Relaxed structures from a DFT study of the (103)[010] symmetric tilt grain boundary in θ-CuAl2

They can include metastable forms and reference structures, such as a clean host or a free molecule. Learned potentials proposed many of the starting structures, and made any amorphous part.

One form of the boundary (64 Al and 32 Cu atoms), relaxed in r2SCAN:
96
Lattice="6.0014 0 0 3.0007 9.3165 0 0 0 24.6862" pbc="T T T"
Al 4.664 6.118 0.187
Cu 0.707 0.939 0.333
Al 1.664 5.079 0.49
Al 5.755 3.214 0.962
Cu 6.701 7.349 1.148
Al 2.754 2.151 1.243
Al 4.64 0.314 1.728
Cu 3.69 4.446 1.885
Al 4.697 8.603 2.042
Al 2.738 6.764 2.506
Cu 0.724 1.572 2.655
Al 5.711 5.656 2.753
Al 1.614 3.802 3.244
Al 4.623 2.745 3.521
Cu 6.692 7.973 3.542
Al 2.688 0.88 4.201
Cu 3.562 5.055 4.2
Al 8.78 9.203 4.172
Al 4.618 7.237 4.71
Cu 0.739 2.222 5.018
Al 7.326 6.016 4.982
Al 5.384 4.33 5.715
Cu 4.564 1.58 5.765
Al 2.608 3.519 5.988
Al 6.927 8.425 6.152
Cu 3.211 5.936 6.508
Al 3.975 8.994 6.545
Cu 5.406 6.706 7.135
Al 2.905 1.296 7.447
Al 6.258 2.508 7.513
Cu 5.156 0.306 8.025
Al 7.327 5.405 8.083
Al 4.367 4.38 8.152
Al 3.243 7.313 8.671
Cu 2.267 3.215 8.797
Al 6.197 8.346 8.976
Al 1.272 0.885 9.544
Cu 5.327 6.13 9.572
Al 4.346 2.003 9.796
Al 6.285 3.842 10.242
Cu 8.259 8.997 10.36
Al 3.224 4.881 10.561
Al 7.342 6.718 10.995
Cu 2.282 2.575 11.16
Al 4.332 7.759 11.262
Al 3.239 0.303 11.792
Cu 5.305 5.501 11.916
Al 6.242 1.353 12.104
Al 4.338 3.199 12.53
Cu 8.295 8.377 12.676
Al 7.338 4.237 12.833
Al 3.247 6.103 13.305
Cu 2.302 1.968 13.491
Al 6.248 7.165 13.586
Al 4.362 9.002 14.071
Cu 5.312 4.871 14.228
Al 4.305 0.714 14.385
Al 6.264 2.552 14.849
Cu 8.278 7.745 14.998
Al 3.291 3.66 15.096
Al 7.389 5.515 15.587
Cu 2.31 1.343 15.885
Al 4.379 6.571 15.864
Al 0.222 0.113 16.515
Cu 5.441 4.262 16.543
Al 6.314 8.436 16.544
Al 4.385 2.08 17.054
Al 1.676 3.3 17.325
Cu 8.263 7.095 17.361
Al 3.618 4.987 18.058
Cu 4.438 7.736 18.108
Al 6.394 5.798 18.331
Al 2.076 0.891 18.495
Al 5.027 0.323 18.888
Cu 5.791 3.38 18.851
Cu 3.596 2.61 19.478
Al 6.097 8.02 19.79
Al 2.744 6.809 19.856
Al 1.675 3.912 20.426
Cu 3.846 9.01 20.368
Al 4.635 4.936 20.495
Al 5.759 2.004 21.014
Cu 6.735 6.101 21.14
Al 2.805 0.97 21.319
Cu 3.676 3.186 21.915
Al 7.73 8.432 21.887
Al 4.656 7.314 22.139
Al 2.717 5.475 22.585
Cu 0.743 0.32 22.704
Al 5.778 4.435 22.904
Al 1.66 2.599 23.338
Cu 6.72 6.742 23.503
Al 4.67 1.557 23.605
Al 5.763 9.014 24.135
Cu 3.697 3.816 24.259
Al 2.76 7.964 24.447

One form of the boundary (64 Al and 32 Cu atoms), relaxed in r2SCAN:
96
Lattice="6.0014 0 0 3.0007 9.3165 0 0 0 24.8322" pbc="T T T"
Al 3.866 7.282 0.072
Al 5.784 5.396 0.529
Cu 1.815 0.244 0.672
Al 2.763 4.363 0.807
Al 0.878 2.509 1.272
Cu 7.81 6.665 1.466
Al 3.866 1.446 1.564
Al 8.802 8.93 2.111
Cu 4.814 3.72 2.161
Al 5.788 7.893 2.391
Al 3.88 6.044 2.788
Cu 1.833 0.853 3.027
Al 6.85 4.994 3.103
Al 2.739 3.137 3.588
Al 5.818 2.067 3.848
Cu 7.839 7.262 3.809
Al 3.923 0.202 4.354
Cu 4.805 4.354 4.416
Al 3.91 8.442 4.701
Al 2.766 5.534 5.319
Al 5.854 6.588 5.27
Cu 1.816 1.529 5.424
Al 6.821 3.823 5.926
Al 4.121 2.447 5.981
Cu 7.921 7.719 6.261
Cu 4.71 4.937 6.692
Al 5.898 9.001 6.774
Al 6.071 0.493 6.965
Cu 4.129 7.36 7.331
Al 2.04 2.157 7.825
Al 2.847 5.332 8.181
Cu 4.177 1.054 8.443
Al 4.996 3.337 8.35
Al 6.122 6.139 8.387
Al 8.085 8.011 8.963
Cu 7.178 3.924 9.23
Al 5.125 9.008 9.31
Al 6.268 1.519 9.929
Cu 4.13 6.814 9.888
Al 3.242 2.693 10.295
Al 5.175 4.6 10.694
Cu 4.159 0.354 10.762
Al 2.126 5.576 10.903
Al 6.211 7.396 11.344
Cu 1.172 3.269 11.57
Al 3.204 8.451 11.627
Al 2.12 0.956 12.213
Cu 4.169 6.22 12.274
Al 5.136 2.035 12.489
Al 3.219 3.921 12.945
Cu 7.187 9.073 13.089
Al 6.239 4.954 13.223
Al 8.124 6.808 13.688
Cu 1.192 2.651 13.882
Al 5.136 7.871 13.98
Al 0.2 0.386 14.527
Cu 4.188 5.597 14.577
Al 3.214 1.423 14.807
Al 5.122 3.273 15.204
Cu 7.169 8.463 15.443
Al 2.152 4.323 15.519
Al 6.263 6.18 16.004
Cu 1.163 2.054 16.226
Al 3.184 7.25 16.264
Cu 4.197 4.962 16.832
Al 5.079 9.115 16.77
Al 5.092 0.875 17.117
Al 3.148 2.729 17.686
Al 6.236 3.783 17.735
Cu 7.186 7.787 17.841
Al 2.181 5.494 18.342
Al 4.881 6.87 18.397
Cu 1.081 1.598 18.678
Cu 4.292 4.379 19.108
Al 3.104 0.316 19.19
Al 2.931 8.823 19.381
Cu 4.874 1.957 19.747
Al 6.962 7.16 20.241
Al 6.155 3.984 20.597
Al 2.88 3.178 20.804
Al 4.006 5.979 20.766
Cu 4.825 8.262 20.859
Al 0.917 1.305 21.38
Cu 1.824 5.393 21.646
Al 3.877 0.308 21.726
Cu 4.872 2.503 22.304
Al 2.735 7.797 22.345
Al 5.76 6.623 22.711
Al 3.827 4.717 23.11
Cu 4.843 8.962 23.178
Al 6.876 3.74 23.319
Al 2.791 1.92 23.76
Al 5.798 0.865 24.043
Cu 7.83 6.048 23.986
Al 6.882 8.36 24.63
Cu 4.833 3.097 24.69

One form of the boundary (64 Al and 32 Cu atoms), relaxed in r2SCAN:
96
Lattice="6.0014 0 0 3.0007 9.3165 0 0 0 24.8526" pbc="T T T"
Al 1.315 2.488 0.238
Al 5.407 0.646 0.632
Cu 6.338 4.769 0.835
Al 5.37 8.935 0.877
Al 7.263 7.057 1.326
Al 4.218 5.893 1.636
Cu 3.395 1.917 1.703
Al 2.296 4.144 2.319
Cu 3.34 8.235 2.266
Al 5.537 3.03 2.512
Al 1.317 1.12 2.991
Cu 6.265 5.346 3.23
Al 4.611 0.221 3.289
Al 5.45 7.705 3.347
Al 2.41 6.589 3.792
Al 3.469 2.621 4.204
Cu 2.755 0.354 4.815
Cu 1.955 4.363 4.929
Al 4.69 5.657 5.068
Cu 5.612 3.406 5.205
Al 3.671 8.593 5.593
Al 6.605 7.525 5.708
Al 4.779 1.08 6.142
Al 1.594 2.112 6.24
Cu 2.686 6.405 6.249
Al 3.539 4.001 6.93
Al 6.655 5.045 7.073
Cu 5.698 9.286 7.158
Cu 5.637 2.85 7.697
Al 4.724 6.946 7.737
Al 7.798 8.074 8.094
Al 0.668 0.611 8.46
Cu 2.651 5.757 8.595
Al 3.606 1.656 8.732
Al 1.676 3.499 9.193
Cu 5.683 8.642 9.42
Al 4.696 4.528 9.462
Al 6.616 6.355 10.035
Cu 5.661 2.271 10.069
Al 3.622 7.42 10.307
Al 7.724 9.293 10.766
Cu 2.67 5.158 10.932
Al 1.708 1.023 11.036
Al 3.625 2.892 11.522
Cu 5.66 8.029 11.734
Al 6.618 3.954 11.774
Cu 5.668 1.671 12.381
Al 4.702 5.778 12.35
Al 7.687 6.828 12.665
Al 3.595 8.67 13.058
Al 3.632 0.382 13.303
Cu 2.664 4.548 13.261
Al 1.74 2.259 13.753
Al 4.784 3.423 14.062
Cu 5.607 7.4 14.129
Cu 5.662 1.082 14.693
Al 6.706 5.172 14.745
Al 3.465 6.286 14.938
Al 7.685 8.196 15.418
Cu 2.737 3.971 15.656
Al 4.391 9.095 15.715
Al 3.552 1.611 15.773
Al 6.592 2.727 16.218
Al 5.534 6.696 16.63
Cu 6.247 8.962 17.241
Cu 7.047 4.953 17.356
Al 4.312 3.659 17.494
Cu 3.39 5.91 17.631
Al 5.331 0.724 18.02
Al 2.397 1.792 18.134
Al 4.223 8.236 18.568
Cu 6.316 2.912 18.676
Al 7.408 7.204 18.667
Al 5.463 5.316 19.357
Al 2.347 4.272 19.499
Cu 3.305 0.03 19.585
Cu 3.365 6.467 20.124
Al 4.278 2.37 20.163
Al 1.204 1.242 20.52
Al 8.334 8.706 20.886
Cu 6.351 3.56 21.021
Al 5.396 7.661 21.158
Al 7.326 5.818 21.619
Cu 3.319 0.675 21.847
Al 4.307 4.789 21.888
Al 2.386 2.962 22.461
Cu 3.341 7.046 22.495
Al 5.38 1.897 22.733
Al 1.278 0.024 23.192
Cu 6.333 4.159 23.358
Al 7.294 8.294 23.462
Al 5.377 6.425 23.948
Cu 3.342 1.288 24.161
Al 2.384 5.363 24.2
Al 4.3 3.539 24.776
Cu 3.334 7.646 24.807

One form of the boundary (128 Al and 64 Cu atoms), relaxed in r2SCAN:
192
Lattice="12.0028 0 0 3.0007 9.3165 0 0 0 24.8678" pbc="T T T"
Al 1.73 0.213 0.012
Cu 8.698 4.338 0.122
Cu 2.689 4.334 0.184
Al 7.732 8.487 0.272
Al 13.735 8.494 0.282
Al 9.654 6.605 0.724
Al 3.633 6.612 0.767
Cu 5.686 1.474 0.939
Cu 11.68 1.481 0.98
Al 6.632 5.533 0.994
Al 12.64 5.537 1.034
Al 4.715 3.72 1.597
Al 10.713 3.71 1.596
Cu 5.685 7.84 1.632
Cu 11.69 7.829 1.636
Al 1.698 2.684 1.928
Al 7.717 2.664 1.86
Al 9.614 0.838 2.293
Al 3.62 0.857 2.274
Cu 8.665 4.938 2.439
Cu 2.679 4.947 2.528
Al 9.679 9.157 2.538
Al 3.668 9.166 2.57
Al 7.772 7.271 2.926
Al 13.763 7.252 3.008
Cu 5.649 2.077 3.303
Al 4.797 6.096 3.302
Al 10.803 6.05 3.286
Cu 11.629 2.114 3.392
Al 6.638 4.266 3.925
Cu 5.727 8.498 3.93
Al 12.716 4.282 4.033
Cu 11.681 8.446 3.959
Al 9.48 3.242 4.236
Al 3.618 3.273 4.244
Cu 8.679 5.615 4.737
Al 10.533 0.318 4.85
Al 1.729 1.34 4.767
Al 7.643 1.354 4.78
Al 4.455 0.548 4.94
Cu 2.693 5.6 4.927
Al 9.559 7.867 4.94
Al 3.664 7.856 4.984
Al 6.629 6.858 5.425
Al 12.534 6.713 5.455
Al 11.559 2.616 5.932
Cu 5.62 2.651 5.89
Al 4.709 5.155 6.174
Al 10.442 5.327 6.435
Cu 0.248 0.287 6.531
Cu 6.238 0.273 6.525
Al 7.385 4.347 6.467
Cu 13.108 4.381 6.581
Cu 3.342 3.246 6.872
Cu 9.443 3.194 7.067
Al 2.603 7.125 7.289
Al 8.56 7.247 7.337
Al 11.311 8.514 7.323
Al 5.356 8.528 7.399
Al 4.279 1.028 7.809
Cu 6.313 6.225 7.814
Al 10.245 0.919 7.863
Al 1.385 2.003 7.946
Cu 12.292 6.308 7.892
Al 7.361 1.968 7.951
Al 5.39 3.848 8.516
Al 11.45 3.885 8.602
Al 2.334 4.885 8.795
Cu 3.289 9.079 8.825
Cu 9.278 9.109 8.835
Al 8.428 4.937 8.884
Cu 3.33 2.693 9.382
Cu 9.354 2.672 9.444
Al 4.266 6.747 9.408
Al 10.308 6.817 9.425
Al 7.201 7.89 9.687
Al 13.228 7.889 9.691
Al 2.325 0.434 10.131
Al 8.331 0.419 10.144
Cu 6.324 5.58 10.205
Cu 12.334 5.599 10.263
Al 5.348 1.475 10.414
Al 11.391 1.462 10.442
Al 7.278 3.306 10.843
Al 1.29 3.332 10.875
Al 4.284 4.35 11.105
Cu 3.305 8.451 11.091
Cu 9.297 8.47 11.084
Al 10.302 4.358 11.162
Al 2.363 6.176 11.705
Al 8.352 6.187 11.666
Cu 3.298 2.099 11.756
Cu 9.318 2.09 11.771
Al 5.364 7.24 11.96
Al 11.372 7.251 11.984
Al 7.247 9.113 12.427
Al 13.273 9.103 12.446
Cu 6.306 4.979 12.556
Cu 12.315 4.982 12.618
Al 1.268 0.823 12.716
Al 7.272 0.829 12.706
Al 5.349 2.712 13.158
Al 11.37 2.705 13.2
Al 8.371 3.784 13.428
Cu 3.323 7.835 13.414
Cu 9.317 7.842 13.373
Al 2.364 3.779 13.468
Al 4.291 5.606 14.03
Al 10.289 5.596 14.031
Cu 3.314 1.488 14.07
Cu 9.318 1.477 14.066
Al 7.287 6.653 14.294
Al 13.305 6.633 14.362
Al 5.39 8.478 14.727
Al 11.383 8.46 14.708
Cu 6.338 4.378 14.873
Al 5.324 0.16 14.972
Al 11.335 0.15 15.004
Cu 12.325 4.369 14.962
Al 7.231 2.045 15.36
Al 1.24 2.065 15.441
Al 10.207 3.22 15.736
Al 4.2 3.266 15.72
Cu 9.354 7.239 15.737
Cu 3.375 7.203 15.826
Cu 9.276 0.819 16.364
Cu 3.322 0.87 16.393
Al 8.366 5.05 16.359
Al 2.288 5.035 16.467
Al 11.386 6.044 16.678
Al 5.524 6.074 16.67
Cu 6.324 3.701 17.171
Al 7.361 7.962 17.214
Al 13.274 7.976 17.201
Al 4.471 8.999 17.283
Al 5.445 1.449 17.374
Al 11.339 1.46 17.418
Cu 12.311 3.716 17.361
Al 10.548 8.768 17.374
Al 8.375 2.458 17.858
Al 2.469 2.604 17.889
Cu 9.384 6.666 18.324
Al 3.445 6.7 18.366
Al 10.295 4.161 18.608
Al 4.562 3.989 18.869
Al 7.619 4.969 18.901
Cu 1.895 4.935 19.014
Cu 8.766 9.044 18.959
Cu 14.756 9.029 18.965
Cu 11.662 6.071 19.306
Cu 5.561 6.122 19.5
Al 12.401 2.192 19.723
Al 3.692 0.803 19.757
Al 9.648 0.789 19.833
Al 6.444 2.07 19.771
Cu 8.69 3.092 20.248
Al 10.724 8.288 20.243
Cu 2.712 3.008 20.326
Al 4.759 8.397 20.297
Al 7.643 7.349 20.385
Al 13.618 7.313 20.38
Al 9.614 5.469 20.95
Al 3.553 5.431 21.036
Al 12.67 4.431 21.229
Cu 5.725 0.207 21.269
Cu 11.714 0.238 21.259
Al 6.576 4.379 21.318
Al 10.737 2.57 21.842
Cu 11.674 6.624 21.816
Al 4.696 2.5 21.859
Cu 5.65 6.645 21.878
Al 1.776 1.427 22.125
Al 7.803 1.427 22.121
Cu 8.679 3.736 22.639
Al 6.672 8.898 22.578
Al 12.679 8.882 22.565
Cu 2.67 3.717 22.697
Al 9.656 7.841 22.848
Al 3.613 7.854 22.876
Al 7.725 6.011 23.276
Al 13.714 5.984 23.309
Cu 5.707 0.846 23.518
Cu 11.699 0.865 23.525
Al 10.72 4.966 23.539
Al 4.702 4.958 23.596
Al 6.652 3.13 24.1
Al 12.64 3.14 24.139
Cu 5.686 7.226 24.205
Cu 11.705 7.218 24.19
Al 3.631 2.066 24.418
Al 9.639 2.076 24.394
Al 7.757 0.204 24.861

One form of the boundary (128 Al and 64 Cu atoms), relaxed in r2SCAN:
192
Lattice="12.0028 0 0 -3.0007 9.3165 0 0 0 24.7124" pbc="T T T"
Al 1.184 2.508 0.044
Al 7.13 2.508 0.007
Cu 2.125 6.618 0.092
Cu 8.11 6.617 0.132
Al 10.148 1.44 0.308
Al 4.182 1.457 0.3
Al 3.072 8.907 0.745
Al 9.073 8.895 0.774
Cu 5.123 3.731 0.927
Cu -0.885 3.71 0.958
Al 0.093 7.85 1.052
Al 6.062 7.848 1.063
Al -1.826 6.007 1.507
Al 4.202 6.005 1.476
Cu 2.117 0.828 1.688
Cu 8.092 0.848 1.694
Al 1.198 4.951 1.797
Al 7.137 4.974 1.847
Al 9.05 3.122 2.348
Al 3.11 3.09 2.354
Cu 8.126 7.234 2.438
Cu 2.151 7.25 2.403
Al 0.043 2.027 2.588
Al 6.074 2.089 2.627
Al 4.206 0.216 3.034
Al 10.134 0.175 3.031
Cu -0.848 4.34 3.248
Al -1.826 8.422 3.319
Al 4.183 8.463 3.349
Cu 5.165 4.342 3.375
Al 0.146 6.603 3.834
Al 6.129 6.618 3.946
Cu 2.043 1.424 4.048
Cu 8.081 1.468 4.048
Al 3.153 5.6 3.968
Al 9.155 5.552 4.049
Al 1.266 3.734 4.509
Al 7.258 3.68 4.694
Cu 2.171 7.826 4.799
Cu 8.183 7.835 4.805
Al 4.121 2.567 4.923
Al 10.083 2.78 4.957
Al -0.144 0.789 5.175
Al 0.087 8.925 5.441
Al 6.087 0.741 5.505
Al 6.128 9.111 5.513
Cu -0.645 4.955 5.588
Al 5.164 4.842 5.959
Cu 7.669 5.792 6.011
Al 4.193 7.344 6.041
Al -1.799 7.114 6.088
Al 1.803 5.774 6.238
Al 1.899 1.838 6.493
Cu 8.009 2.021 6.525
Cu 4.165 1.219 7.1
Cu 10.353 1.437 7.092
Cu 3.222 3.876 7.084
Al 9.517 4.496 7.137
Al 8.124 8.333 7.447
Al 0.448 3.75 7.493
Al 1.933 8.134 7.61
Cu 7.003 4.063 7.679
Al 6.192 6.542 7.736
Cu 0.003 6.242 7.803
Al -0.854 8.866 7.973
Al 5.098 9.157 7.978
Al 6.156 1.678 8.45
Cu 3.932 6.946 8.545
Cu -2.198 6.836 8.621
Al 0.238 1.35 8.703
Al 8.93 2.631 8.891
Al 2.982 2.557 9.042
Al 4.847 4.529 9.122
Al 2.021 5.407 9.2
Cu 4.037 0.351 9.399
Cu 10.032 0.437 9.39
Al -1.207 4.56 9.5
Al 7.857 5.611 9.651
Cu 0.872 3.31 10.114
Cu 6.881 3.361 10.112
Al 0.035 7.307 10.116
Al 5.933 7.487 10.164
Al 3.001 8.48 10.32
Al 8.953 8.452 10.378
Al 7.866 1.03 10.805
Al 1.864 0.958 10.909
Cu 3.865 6.188 10.876
Cu 9.884 6.247 11.007
Al 4.862 2.095 11.08
Al 10.846 2.109 11.13
Al 2.896 3.949 11.556
Al 8.909 3.939 11.616
Cu 0.916 9.09 11.719
Cu 6.896 9.133 11.734
Al 5.896 4.974 11.819
Al -0.036 4.985 11.931
Cu 6.877 2.698 12.448
Al 1.872 6.809 12.363
Al 7.818 6.809 12.4
Cu 0.892 2.7 12.488
Al -1.146 7.877 12.664
Al 4.82 7.859 12.656
Al -0.071 0.421 13.13
Al 5.93 0.41 13.101
Cu 3.879 5.586 13.283
Cu 9.888 5.606 13.314
Al 2.94 1.468 13.419
Al 8.909 1.467 13.408
Al 4.8 3.311 13.832
Al 10.828 3.31 13.863
Cu 6.885 8.489 14.045
Cu 0.91 8.469 14.051
Al 1.866 4.343 14.203
Al 7.804 4.366 14.153
Al -0.048 6.195 14.704
Al 5.892 6.226 14.71
Cu 0.876 2.082 14.794
Cu 6.851 2.066 14.759
Al 8.959 7.289 14.944
Al 2.928 7.228 14.983
Al -1.132 9.142 15.387
Al 4.796 9.101 15.39
Cu 9.851 4.976 15.604
Al 4.82 0.853 15.705
Al 10.828 0.894 15.675
Cu 3.837 4.975 15.731
Al 8.856 2.713 16.19
Al 2.873 2.699 16.302
Al 5.849 3.717 16.324
Al -0.153 3.765 16.406
Cu 0.921 7.849 16.404
Cu 6.959 7.892 16.404
Al 7.736 5.583 16.865
Al 1.744 5.637 17.05
Cu 0.82 1.482 17.161
Cu 6.831 1.49 17.155
Al -1.081 6.537 17.313
Al 4.882 6.749 17.279
Al 9.146 8.527 17.531
Al 8.915 0.391 17.797
Al 2.874 0.206 17.869
Cu 9.647 4.361 17.944
Al 2.915 8.575 17.862
Al 3.838 4.474 18.315
Al 4.81 1.972 18.397
Al 10.801 2.202 18.445
Cu 1.333 3.524 18.368
Al 7.199 3.543 18.595
Al 7.103 7.478 18.849
Cu 0.993 7.296 18.882
Cu 5.78 5.44 19.44
Cu -1.351 7.879 19.448
Al -0.515 4.82 19.493
Cu 4.837 8.097 19.456
Al 0.879 0.984 19.803
Al 8.554 5.566 19.849
Al 7.069 1.183 19.967
Cu 1.999 5.254 20.035
Al 2.81 2.775 20.092
Cu 8.999 3.075 20.159
Al 3.904 0.16 20.334
Al 9.856 0.451 20.33
Al 2.846 7.639 20.806
Cu 5.071 2.371 20.901
Cu 11.2 2.481 20.977
Al 8.764 7.966 21.059
Al 0.072 6.685 21.247
Al 6.02 6.759 21.398
Al 4.155 4.787 21.479
Al 6.981 3.909 21.556
Cu -1.03 8.879 21.746
Cu 4.965 8.966 21.755
Al 10.209 4.757 21.856
Al 1.145 3.706 22.007
Al 3.069 1.83 22.521
Al 8.967 2.01 22.472
Cu 2.121 5.956 22.468
Cu 8.13 6.006 22.471
Al 6.002 0.836 22.676
Al 0.049 0.864 22.734
Cu 5.137 3.128 23.232
Al 1.136 8.287 23.161
Al 7.139 8.359 23.265
Cu -0.882 3.07 23.363
Al 4.14 7.221 23.436
Al -1.844 7.208 23.487
Al 6.106 5.367 23.912
Al 0.093 5.377 23.972
Cu 2.106 0.184 24.09
Cu 8.086 0.227 24.076
Al 3.106 4.342 24.175
Al 9.039 4.331 24.287

The cleaved cell (64 Al and 32 Cu atoms), relaxed in r2SCAN:
96
Lattice="6.0014 0 0 3.0007 9.3165 0 0 0 37.6862" pbc="T T F"
Al 7.135 8.075 6.83
Cu 2.986 6.554 6.956
Al 4.263 8.819 7.126
Cu 5.31 6.672 7.627
Al 3.12 1.331 7.699
Al 6.049 2.626 8.045
Al 4.135 4.546 8.133
Cu 5.273 0.296 8.412
Al 7.304 5.418 8.491
Cu 2.253 3.187 9.088
Al 3.211 7.302 9.258
Al 6.228 8.355 9.415
Al 1.319 0.883 9.836
Cu 5.303 6.08 9.98
Al 4.321 1.999 10.152
Al 6.263 3.819 10.609
Al 3.261 4.818 10.809
Cu 8.28 9.028 10.803
Al 7.351 6.684 11.377
Cu 2.284 2.587 11.498
Al 4.352 7.763 11.696
Al 3.26 0.316 12.167
Cu 5.29 5.468 12.299
Al 6.276 1.341 12.454
Al 4.336 3.183 12.891
Cu 8.296 8.36 13.091
Al 7.354 4.231 13.186
Al 3.249 6.076 13.691
Cu 2.314 1.964 13.845
Al 6.257 7.141 13.956
Al 4.373 8.993 14.437
Cu 5.318 4.849 14.596
Al 4.305 0.701 14.778
Al 6.278 2.532 15.219
Cu 8.282 7.721 15.387
Al 3.285 3.647 15.464
Al 7.394 5.487 15.961
Al 4.386 6.547 16.247
Cu 2.313 1.327 16.252
Al 0.231 0.094 16.887
Cu 5.437 4.243 16.903
Al 6.313 8.413 16.94
Al 4.391 2.059 17.414
Al 1.674 3.281 17.707
Cu 8.264 7.071 17.732
Al 3.614 4.968 18.429
Cu 4.434 7.701 18.488
Al 6.386 5.785 18.691
Al 2.079 0.864 18.864
Cu 5.77 3.372 19.207
Al 5.025 0.304 19.252
Cu 3.588 2.593 19.842
Al 2.737 6.794 20.226
Al 6.096 8.006 20.155
Cu 3.841 8.998 20.74
Al 1.664 3.902 20.767
Al 4.639 4.933 20.863
Al 5.761 1.988 21.362
Cu 6.733 6.095 21.512
Al 2.804 0.952 21.684
Cu 3.674 3.172 22.262
Al 7.724 8.432 22.252
Al 4.661 7.306 22.504
Al 2.712 5.468 22.929
Cu 0.744 0.313 23.074
Al 5.789 4.432 23.272
Al 1.666 2.587 23.714
Cu 6.73 6.747 23.875
Al 4.674 1.547 23.959
Al 5.775 9.022 24.51
Cu 3.696 3.809 24.584
Al 2.753 7.965 24.817
Al 4.688 6.11 25.245
Cu 0.697 0.929 25.384
Al 1.668 5.092 25.535
Al 5.758 3.22 25.982
Cu 6.692 7.369 26.205
Al 2.754 2.143 26.303
Al 4.667 0.281 26.886
Cu 3.688 4.482 26.882
Al 4.666 8.599 27.083
Al 2.727 6.773 27.545
Cu 0.706 1.542 27.706
Al 5.724 5.663 27.86
Al 1.633 3.818 28.268
Al 4.611 2.757 28.425
Cu 6.657 7.967 28.611
Al 2.702 0.879 29.203
Cu 3.676 5.074 29.276
Al 5.536 0.008 29.562
Al 4.455 7.404 29.65
Al 7.531 6.116 29.998
Cu 0.707 2.137 30.058
Al 5.668 4.286 30.554
Cu 4.383 2.021 30.729
Al 2.529 3.543 30.856

The cleaved cell (64 Al and 32 Cu atoms), relaxed in r2SCAN:
96
Lattice="6.0014 0 0 3.0007 9.3165 0 0 0 37.6862" pbc="T T F"
Al 5.245 3.414 6.896
Cu 1.296 1.694 7.112
Al 6.565 5.627 7.114
Cu 5.039 0.997 7.375
Al 2.435 3.753 7.745
Al 3.932 8.722 7.933
Cu 2.902 6.2 8.01
Al 7.197 8.05 7.977
Al 2.998 1.23 8.831
Cu 5.214 6.834 8.798
Al 6.196 2.551 9.222
Al 4.398 4.533 9.418
Cu 5.203 0.309 9.699
Al 7.254 5.48 9.811
Cu 2.32 3.225 10.319
Al 3.204 7.346 10.292
Al 6.18 8.365 10.614
Al 1.307 0.893 11.097
Cu 5.255 6.121 11.174
Al 4.296 1.984 11.332
Al 6.246 3.821 11.791
Cu 8.264 9.001 11.987
Al 3.247 4.854 12.051
Al 7.33 6.694 12.57
Cu 2.28 2.59 12.696
Al 4.333 7.771 12.866
Al 3.245 0.32 13.373
Cu 5.279 5.486 13.488
Al 6.252 1.35 13.663
Al 4.341 3.185 14.084
Cu 8.289 8.37 14.269
Al 7.345 4.251 14.367
Al 3.244 6.098 14.885
Cu 2.306 1.986 15.042
Al 6.236 7.167 15.16
Al 4.37 9.014 15.636
Cu 5.314 4.864 15.787
Al 4.31 0.728 15.957
Al 6.271 2.55 16.405
Cu 8.28 7.749 16.57
Al 3.289 3.667 16.654
Al 7.388 5.52 17.149
Cu 2.315 1.349 17.449
Al 4.393 6.579 17.43
Al 0.226 0.128 18.079
Cu 5.441 4.264 18.097
Al 6.32 8.444 18.125
Al 4.391 2.082 18.612
Al 1.683 3.316 18.882
Cu 8.275 7.101 18.919
Al 3.622 5.002 19.62
Cu 4.442 7.752 19.673
Al 6.402 5.807 19.879
Al 2.09 0.907 20.053
Cu 5.796 3.394 20.4
Al 5.042 0.342 20.452
Cu 3.61 2.626 21.051
Al 6.118 8.045 21.336
Al 2.758 6.832 21.419
Cu 3.866 9.034 21.93
Al 1.687 3.958 21.953
Al 4.659 4.97 22.047
Al 5.778 2.041 22.565
Cu 6.749 6.142 22.702
Al 2.825 0.99 22.891
Al 7.748 8.47 23.442
Cu 3.69 3.218 23.463
Al 4.678 7.353 23.698
Al 2.734 5.519 24.133
Cu 0.752 0.369 24.255
Al 5.806 4.483 24.456
Al 1.679 2.64 24.891
Cu 6.745 6.784 25.067
Al 4.683 1.598 25.175
Al 5.771 9.078 25.696
Cu 3.725 3.872 25.78
Al 2.772 8.004 26.002
Al 4.706 6.149 26.454
Cu 0.708 1.006 26.585
Al 1.701 5.135 26.744
Al 5.793 3.293 27.211
Cu 6.694 7.413 27.385
Al 2.738 2.243 27.484
Al 4.642 0.404 27.943
Cu 3.749 4.532 28.088
Al 4.554 8.602 28.208
Al 2.608 6.738 28.881
Cu 0.69 1.657 28.975
Al 5.825 5.684 29.127
Al 1.754 3.838 29.532
Cu 6.581 8.068 29.697
Al 4.688 2.881 29.782
Al 2.791 1.001 30.096
Cu 3.76 5.145 30.422
Al 5.585 0.014 30.472
Al 4.437 7.496 30.79
